Relaxed structures from a DFT study of these cases:
- Mo (Im-3m)
- pseudomorphic Mo on Re(0001)

They can include metastable forms and reference structures, such as a clean host or a free molecule. Learned potentials proposed many of the starting structures, and made any amorphous part.

Whole layers (MoRe8), relaxed in r2SCAN+rVV10 with the first 2 atoms held:
9
Lattice="2.7515 0 0 1.3758 2.3829 0 0 0 37.6" pbc="T T F"
Re 0 0 2
Re 2.752 1.589 4.226
Re 2.75 0.001 6.489
Re 2.75 1.59 8.673
Re 2.748 0.002 10.947
Re 2.748 1.591 13.131
Re 2.747 0.003 15.403
Re 2.747 1.592 17.573
Mo 2.746 0.003 19.853

Whole layers (MoRe8), relaxed in r2SCAN+rVV10 with the first 2 atoms held:
9
Lattice="2.7515 0 0 1.3758 2.3829 0 0 0 37.6" pbc="T T F"
Re 0 0 2
Re 2.752 1.589 4.226
Re 2.752 0.002 6.489
Re 2.752 1.591 8.671
Re 2.751 0.004 10.949
Re 2.752 1.594 13.126
Re 2.752 0.006 15.412
Re 2.752 1.595 17.589
Mo 1.376 0.802 19.842

Whole layers (MoRe8), relaxed in PBEsol with the first 2 atoms held:
9
Lattice="2.7509 0 0 1.3755 2.3824 0 0 0 37.5917" pbc="T T F"
Re 0 0 2
Re 2.751 1.588 4.225
Re 0 0 6.479
Re 2.751 1.589 8.663
Re 2.751 0.001 10.927
Re 2.751 1.59 13.11
Re 2.751 0.002 15.378
Re 2.751 1.59 17.56
Mo 1.375 0.796 19.791

Whole layers (MoRe8), relaxed in rev-vdW-DF2 with the first 2 atoms held:
9
Lattice="2.7676 0 0 1.3838 2.3968 0 0 0 37.82" pbc="T T F"
Re 0 0 2.012
Re 2.768 1.598 4.251
Re 2.768 0.001 6.519
Re 2.768 1.6 8.713
Re 2.768 0.003 10.992
Re 2.768 1.601 13.185
Re 2.768 0.004 15.467
Re 2.768 1.602 17.662
Mo 1.384 0.805 19.909

Whole layers (MoRe8), relaxed in RPBE with the first 2 atoms held:
9
Lattice="2.7849 0 0 1.3924 2.4118 0 0 0 38.0565" pbc="T T F"
Re 0 0 2.024
Re 2.785 1.608 4.278
Re 2.785 0.002 6.564
Re 2.785 1.612 8.772
Re 2.785 0.006 11.072
Re 2.785 1.615 13.277
Re 2.785 0.009 15.583
Re 2.785 1.617 17.789
Mo 1.392 0.814 20.053

Whole layers (Mo2Re8), relaxed in r2SCAN+rVV10 with the first 2 atoms held:
10
Lattice="2.7515 0 0 1.3758 2.3829 0 0 0 37.6" pbc="T T F"
Re 0 0 2
Re 2.752 1.589 4.226
Re 1.379 2.381 6.491
Re 2.755 1.588 8.672
Re 1.379 2.38 10.95
Re 2.758 1.586 13.129
Re 1.374 2.377 15.413
Re 2.752 1.586 17.585
Mo 1.343 0.809 19.89
Mo 2.192 2.195 22.182

Whole layers (Mo2Re8), relaxed in r2SCAN+rVV10 with the first 2 atoms held:
10
Lattice="2.7515 0 0 1.3758 2.3829 0 0 0 37.6" pbc="T T F"
Re 0 0 2
Re 2.752 1.589 4.226
Re 2.752 0.002 6.491
Re 2.752 1.589 8.673
Re 0 0 10.949
Re 2.752 1.591 13.133
Re 1.376 2.376 15.41
Re 2.752 1.572 17.59
Mo 1.376 0.773 19.881
Mo 2.752 0.725 22.188

Whole layers (Mo2Re8), relaxed in PBEsol with the first 2 atoms held:
10
Lattice="2.7509 0 0 1.3755 2.3824 0 0 0 37.5917" pbc="T T F"
Re 0 0 2
Re 2.751 1.588 4.225
Re 0.002 0 6.48
Re 2.753 1.59 8.663
Re 2.751 0.001 10.926
Re 2.755 1.59 13.111
Re 2.747 0.001 15.376
Re 2.749 1.592 17.554
Mo 1.336 0.818 19.841
Mo 2.17 2.18 22.113

Whole layers (Mo2Re8), relaxed in rev-vdW-DF2 with the first 2 atoms held:
10
Lattice="2.7676 0 0 1.3838 2.3968 0 0 0 37.82" pbc="T T F"
Re 0 0 2.012
Re 2.768 1.598 4.251
Re 1.385 2.396 6.52
Re 2.768 1.599 8.712
Re 4.148 2.396 10.991
Re 2.769 1.598 13.184
Re 4.143 2.394 15.465
Re 2.763 1.597 17.652
Mo 1.335 0.818 19.956
Mo 2.188 2.201 22.243

Whole layers (Mo2Re8), relaxed in RPBE with the first 2 atoms held:
10
Lattice="2.7849 0 0 1.3924 2.4118 0 0 0 38.0565" pbc="T T F"
Re 0 0 2.024
Re 2.785 1.608 4.278
Re 1.394 2.411 6.564
Re 2.785 1.609 8.771
Re 4.176 2.411 11.07
Re 2.786 1.608 13.278
Re 4.169 2.41 15.581
Re 2.779 1.608 17.781
Mo 1.344 0.825 20.107
Mo 2.206 2.215 22.41

Whole layers (Mo3Re8), relaxed in r2SCAN+rVV10 with the first 2 atoms held:
11
Lattice="2.7515 0 0 1.3758 2.3829 0 0 0 37.6" pbc="T T F"
Re 0 0 2
Re 2.752 1.589 4.226
Re 1.374 2.381 6.491
Re 2.747 1.586 8.671
Re 4.122 2.378 10.949
Re 2.748 1.584 13.127
Re 4.122 2.375 15.409
Re 2.73 1.576 17.581
Mo 1.431 0.776 19.886
Mo 2.155 2.057 22.268
Mo 1.593 1.073 24.558

Whole layers (Mo3Re8), relaxed in PBEsol with the first 2 atoms held:
11
Lattice="2.7509 0 0 1.3755 2.3824 0 0 0 37.5917" pbc="T T F"
Re 0 0 2
Re 2.751 1.588 4.225
Re 1.375 2.38 6.48
Re 2.749 1.587 8.663
Re 1.375 2.379 10.926
Re 2.751 1.584 13.108
Re 1.376 2.376 15.374
Re 2.742 1.575 17.55
Mo 1.391 0.785 19.836
Mo 2.202 2.014 22.198
Mo 1.664 0.992 24.461

Whole layers (Mo3Re8), relaxed in rev-vdW-DF2 with the first 2 atoms held:
11
Lattice="2.7676 0 0 1.3838 2.3968 0 0 0 37.82" pbc="T T F"
Re 0 0 2.012
Re 2.768 1.598 4.251
Re 2.767 0 6.52
Re 2.765 1.6 8.711
Re 2.767 0.002 10.99
Re 2.767 1.601 13.181
Re 2.766 0.002 15.461
Re 2.756 1.593 17.648
Mo 1.399 0.805 19.949
Mo 2.206 2.054 22.328
Mo 1.67 1.041 24.609

Whole layers (Mo3Re8), relaxed in RPBE with the first 2 atoms held:
11
Lattice="2.7849 0 0 1.3924 2.4118 0 0 0 38.0565" pbc="T T F"
Re 0 0 2.024
Re 2.785 1.608 4.278
Re 1.392 2.41 6.564
Re 2.782 1.606 8.77
Re 4.174 2.408 11.069
Re 2.783 1.604 13.274
Re 1.39 2.405 15.577
Re 2.771 1.595 17.776
Mo 1.413 0.797 20.1
Mo 2.19 2.057 22.504
Mo 1.633 1.041 24.802

Whole layers (MoRe8), relaxed in r2SCAN+rVV10 with the first 2 atoms held:
9
Lattice="2.7515 0 0 1.3758 2.3829 0 0 0 37.6" pbc="T T F"
Re 0 0 2
Re 2.752 1.589 4.226
Re 2.749 0.001 6.474
Re 2.754 1.587 8.691
Re 0 0 10.918
Re 2.749 1.59 13.171
Re 2.736 0.009 15.353
Mo 2.892 1.507 17.7
Re 1.938 2.058 19.933

Whole layers (MoRe8), relaxed in r2SCAN+rVV10 with the first 2 atoms held:
9
Lattice="2.7515 0 0 1.3758 2.3829 0 0 0 37.6" pbc="T T F"
Re 0 0 2
Re 2.752 1.589 4.226
Re 2.752 0.001 6.485
Re 2.752 1.59 8.682
Re 2.752 0.002 10.94
Re 2.752 1.59 13.149
Re 2.752 0.002 15.391
Mo 2.751 1.591 17.673
Re 1.376 0.798 19.874

Whole layers (MoRe8), relaxed in PBEsol with the first 2 atoms held:
9
Lattice="2.7509 0 0 1.3755 2.3824 0 0 0 37.5917" pbc="T T F"
Re 0 0 2
Re 2.751 1.588 4.225
Re 2.748 0.002 6.467
Re 2.752 1.588 8.676
Re 2.75 0.001 10.904
Re 2.754 1.587 13.139
Re 2.745 0.004 15.331
Mo 2.783 1.573 17.641
Re 1.754 2.168 19.859

Whole layers (MoRe8), relaxed in rev-vdW-DF2 with the first 2 atoms held:
9
Lattice="2.7676 0 0 1.3838 2.3968 0 0 0 37.82" pbc="T T F"
Re 0 0 2.012
Re 2.768 1.598 4.251
Re 2.764 0.002 6.505
Re 2.768 1.598 8.725
Re 2.766 0.001 10.964
Re 2.769 1.597 13.213
Re 2.76 0.005 15.415
Mo 2.794 1.583 17.741
Re 1.782 2.167 19.973

Whole layers (MoRe8), relaxed in RPBE with the first 2 atoms held:
9
Lattice="2.7849 0 0 1.3924 2.4118 0 0 0 38.0565" pbc="T T F"
Re 0 0 2.024
Re 2.785 1.608 4.278
Re 2.782 0.002 6.548
Re 2.786 1.607 8.788
Re 2.785 0 11.041
Re 2.785 1.608 13.314
Re 2.775 0.006 15.525
Mo 2.85 1.571 17.886
Re 1.858 2.143 20.13
